Relaxed crystal structures

Ca10Al6Ge9 (R-3m), relaxed in r2SCAN:
{"group": "R-3m", "cell": {"a": 13.879, "c": 21.024}, "sites": [["Ca", "3a", 0, 0, 0], ["Ca", "3b", 0, 0, 0.5], ["Ca", "18f", 0.2917, 0, 0], ["Ca", "18g", 0.2916, 0, 0.5], ["Ca", "18h", 0.098, 0.902, 0.2464], ["Al", "18h", 0.0705, 0.9295, 0.6445], ["Al", "18h", 0.096, 0.904, 0.8733], ["Ge", "18h", 0.1065, 0.8935, 0.0978], ["Ge", "18h", 0.1082, 0.8918, 0.4038], ["Ge", "18h", 0.1344, 0.8656, 0.7558]]}

PrAlGeH (P4/nmm), relaxed in r2SCAN:
{"group": "P4/nmm", "origin": 2, "cell": {"a": 4.064, "c": 8.457}, "sites": [["Pr", "2c", 0.25, 0.25, 0.3367], ["Al", "2a", 0.75, 0.25, 0], ["Ge", "2c", 0.25, 0.25, 0.8051], ["H", "2b", 0.75, 0.25, 0.5]]}

CaAlGeH (P4/nmm), relaxed in r2SCAN:
{"group": "P4/nmm", "origin": 2, "cell": {"a": 4.019, "c": 8.588}, "sites": [["Ca", "2c", 0.25, 0.25, 0.3649], ["Al", "2a", 0.75, 0.25, 0], ["Ge", "2c", 0.25, 0.25, 0.8131], ["H", "2b", 0.75, 0.25, 0.5]]}

Al2GeS (Pna21), relaxed in r2SCAN:
{"group": "Pna2_1", "cell": {"a": 6.878, "b": 7.841, "c": 6.492}, "sites": [["Ge", "4a", 0.0939, 0.1219, 0], ["S", "4a", 0.0779, 0.6263, 0], ["Al", "4a", 0.0882, 0.1223, 0.3744], ["Al", "4a", 0.0768, 0.6288, 0.3739]]}

CaAlGeH (P63mc), relaxed in r2SCAN:
{"group": "P6_3mc", "cell": {"a": 4.166, "c": 9.928}, "sites": [["Ca", "2b", "1/3", "2/3", 0], ["Al", "2a", 0, 0, 0.2454], ["Ge", "2b", "1/3", "2/3", 0.3143], ["H", "2a", 0, 0, 0.0735]]}
